Relaxed crystal structures

Ni2SnO4 (Fd-3m), relaxed in r2SCAN:
{"group": "Fd-3m", "origin": 2, "cell": {"a": 8.527}, "sites": [["Sn", "8a", 0.125, 0.125, 0.125], ["Ni", "16d", 0.5, 0.5, 0.5], ["O", "32e", 0.259, 0.259, 0.259]]}

Cu2ZnO4 (Fd-3m), relaxed in r2SCAN:
{"group": "Fd-3m", "origin": 2, "cell": {"a": 8.268}, "sites": [["Zn", "8a", 0.125, 0.125, 0.125], ["Cu", "16d", 0.5, 0.5, 0.5], ["O", "32e", 0.261, 0.261, 0.261]]}

Cu2ZnO4 (Fd-3m), relaxed in HSE06:
{"group": "Fd-3m", "origin": 2, "cell": {"a": 8.264}, "sites": [["Zn", "8a", 0.125, 0.125, 0.125], ["Cu", "16d", 0.5, 0.5, 0.5], ["O", "32e", 0.262, 0.262, 0.262]]}

Cu2CdO4 (Fd-3m), relaxed in r2SCAN:
{"group": "Fd-3m", "origin": 2, "cell": {"a": 8.571}, "sites": [["Cd", "8a", 0.125, 0.125, 0.125], ["Cu", "16d", 0.5, 0.5, 0.5], ["O", "32e", 0.2684, 0.2684, 0.2684]]}

Cu2MgO4 (Fd-3m), relaxed in r2SCAN:
{"group": "Fd-3m", "origin": 2, "cell": {"a": 8.295}, "sites": [["Mg", "8a", 0.125, 0.125, 0.125], ["Cu", "16d", 0.5, 0.5, 0.5], ["O", "32e", 0.2614, 0.2614, 0.2614]]}

Cu2BeO4 (Fd-3m), relaxed in r2SCAN:
{"group": "Fd-3m", "origin": 2, "cell": {"a": 7.864}, "sites": [["Be", "8a", 0.125, 0.125, 0.125], ["Cu", "16d", 0.5, 0.5, 0.5], ["O", "32e", 0.2495, 0.2495, 0.2495]]}

Ag2ZnO4 (Fd-3m), relaxed in r2SCAN:
{"group": "Fd-3m", "origin": 2, "cell": {"a": 8.849}, "sites": [["Zn", "8a", 0.125, 0.125, 0.125], ["Ag", "16d", 0.5, 0.5, 0.5], ["O", "32e", 0.2533, 0.2533, 0.2533]]}

ZnCr2Te4 (Fd-3m), relaxed in r2SCAN:
{"group": "Fd-3m", "origin": 2, "cell": {"a": 11.406}, "sites": [["Zn", "8a", 0.125, 0.125, 0.125], ["Cr", "16d", 0.5, 0.5, 0.5], ["Te", "32e", 0.2594, 0.2594, 0.2594]]}

Mg2CoO4 (Fd-3m), relaxed in r2SCAN:
{"group": "Fd-3m", "origin": 2, "cell": {"a": 8.315}, "sites": [["Co", "8a", 0.125, 0.125, 0.125], ["Mg", "16d", 0.5, 0.5, 0.5], ["O", "32e", 0.2512, 0.2512, 0.2512]]}

Cu2ZnO4 (I41/a), relaxed in r2SCAN:
{"group": "I4_1/a", "origin": 2, "cell": {"a": 5.338, "c": 9.486}, "sites": [["Cu", "8c", 0, 0, 0], ["Zn", "4b", 0, 0.25, 0.625], ["O", "16f", 0.1661, 0.0462, 0.8327]]}

Cu2ZnO4 (P2/c), relaxed in r2SCAN:
{"group": "P2/c", "cell": {"a": 5.546, "b": 5.396, "c": 5.763, "beta": 116.21}, "sites": [["Cu", "2e", 0, 0.1103, 0.25], ["Cu", "2e", 0, 0.6094, 0.25], ["Zn", "2f", 0.5, 0.7752, 0.25], ["O", "4g", 0.7568, 0.8616, 0.1053], ["O", "4g", 0.7639, 0.3581, 0.0915]]}

Cu2MgO4 (P2/c), no spin, relaxed in r2SCAN:
{"group": "P2/c", "cell": {"a": 5.731, "b": 5.328, "c": 5.816, "beta": 121.09}, "sites": [["Cu", "2e", 0, 0.1315, 0.25], ["Cu", "2e", 0, 0.6292, 0.25], ["Mg", "2f", 0.5, 0.8568, 0.25], ["O", "4g", 0.7482, 0.8848, 0.0769], ["O", "4g", 0.768, 0.3767, 0.0554]]}
